Relaxed structures from a DFT study of the reaction BH3(g) → BH2* + H* (dissociative adsorption) at the two atoms of one dimer (bare Si and bare Si) on clean Si(001)-2×1, with one Ga atom in the nearest like top site that isn't bonded to the site

They can include metastable forms and reference structures, such as a clean host or a free molecule. Learned potentials proposed many of the starting structures, and made any amorphous part.

A slab (BGaH35Si111, net moment 1 μB), relaxed in r2SCAN+rVV10 with the first 64 atoms held:
148
Lattice="15.3748 0 0 0 15.3748 0 0 0 25" pbc="T T F"
H 1.922 0.789 6
H 5.766 0.789 6
H 9.609 0.789 6
H 13.453 0.789 6
H 1.922 3.055 6
H 5.766 3.055 6
H 9.609 3.055 6
H 13.453 3.055 6
H 1.922 4.633 6
H 5.766 4.633 6
H 9.609 4.633 6
H 13.453 4.633 6
H 1.922 6.899 6
H 5.766 6.899 6
H 9.609 6.899 6
H 13.453 6.899 6
H 1.922 8.476 6
H 5.766 8.476 6
H 9.609 8.476 6
H 13.453 8.476 6
H 1.922 10.742 6
H 5.766 10.742 6
H 9.609 10.742 6
H 13.453 10.742 6
H 1.922 12.32 6
H 5.766 12.32 6
H 9.609 12.32 6
H 13.453 12.32 6
H 1.922 14.586 6
H 5.766 14.586 6
H 9.609 14.586 6
H 13.453 14.586 6
Si 1.922 1.922 6.968
Si 5.766 1.922 6.968
Si 9.609 1.922 6.968
Si 13.453 1.922 6.968
Si 1.922 5.766 6.968
Si 5.766 5.766 6.968
Si 9.609 5.766 6.968
Si 13.453 5.766 6.968
Si 1.922 9.609 6.968
Si 5.766 9.609 6.968
Si 9.609 9.609 6.968
Si 13.453 9.609 6.968
Si 1.922 13.453 6.968
Si 5.766 13.453 6.968
Si 9.609 13.453 6.968
Si 13.453 13.453 6.968
Si 0 1.922 8.327
Si 3.844 1.922 8.327
Si 7.687 1.922 8.327
Si 11.531 1.922 8.327
Si 0 5.766 8.327
Si 3.844 5.766 8.327
Si 7.687 5.766 8.327
Si 11.531 5.766 8.327
Si 0 9.609 8.327
Si 3.844 9.609 8.327
Si 7.687 9.609 8.327
Si 11.531 9.609 8.327
Si 0 13.453 8.327
Si 3.844 13.453 8.327
Si 7.687 13.453 8.327
Si 11.531 13.453 8.327
Si 7.677 0 9.691
Si 11.584 0.002 9.691
Si 3.866 3.843 9.687
Si 7.639 3.843 9.688
Si 11.551 3.842 9.686
Si 15.315 3.843 9.678
Si 3.9 7.692 9.676
Si 7.672 7.686 9.691
Si 11.574 7.684 9.694
Si 15.354 7.69 9.683
Si 3.863 11.531 9.686
Si 7.623 11.533 9.679
Si 11.554 11.536 9.677
Si 15.317 11.533 9.678
Si 3.899 15.369 9.672
Si 15.356 15.372 9.682
Si 1.894 3.842 10.937
Si 1.949 7.689 10.938
Si 1.893 11.53 10.94
Si 9.586 11.543 10.923
Si 1.95 15.371 10.936
Si 9.636 0.017 10.977
Si 9.593 3.842 10.959
Si 9.625 7.673 10.982
Si 5.749 3.843 11.141
Si 13.435 3.839 11.136
Si 5.782 7.703 11.128
Si 13.475 7.692 11.134
Si 5.739 11.529 11.143
Si 13.432 11.538 11.129
Si 5.781 15.355 11.119
Si 13.481 15.37 11.136
Si 1.92 1.918 12.261
Si 9.636 1.944 12.318
Si 9.604 5.736 12.314
Si 1.917 5.766 12.261
Si 1.924 9.609 12.268
Si 9.59 9.636 12.25
Si 9.605 13.448 12.282
Si 1.922 13.452 12.265
Si 5.734 1.892 12.513
Si 13.463 1.911 12.54
Si 5.738 5.785 12.526
Si 13.465 5.77 12.532
Si 13.465 9.622 12.533
Si 13.457 13.449 12.548
Si 5.775 9.614 12.559
Si 5.766 13.449 12.553
Si 3.73 1.804 13.795
Si 7.727 1.852 13.785
Si 11.463 1.857 13.819
Si 0.109 2.025 13.794
Si 0.106 5.659 13.795
Si 11.454 5.749 13.792
Si 7.732 5.786 13.801
Si 3.727 5.882 13.796
Si 3.741 9.503 13.804
Si 11.428 9.599 13.763
Si 0.108 9.719 13.802
Si 7.821 9.752 13.791
Si 0.108 13.345 13.803
Si 7.784 13.302 13.827
Si 3.736 13.559 13.802
Si 11.434 13.557 13.814
Si 0.993 -0.001 14.535
Si 2.859 3.843 14.524
Si 0.986 7.688 14.535
Si 2.851 11.53 14.537
Si 8.737 15.289 14.512
Si 10.494 11.571 14.569
Si 8.529 7.748 14.74
Ga 8.637 3.817 14.753
Si 11.018 3.813 15.027
Si 10.873 7.686 14.989
Si 10.946 0.009 15.242
Si 0.636 3.841 15.248
Si 3.209 7.69 15.262
Si 0.628 11.532 15.264
Si 8.274 11.52 15.312
Si 3.217 15.372 15.264
H 8.35 7.732 16.342
B 9.722 7.711 16.67
H 9.716 6.666 17.255
H 9.742 8.749 17.267
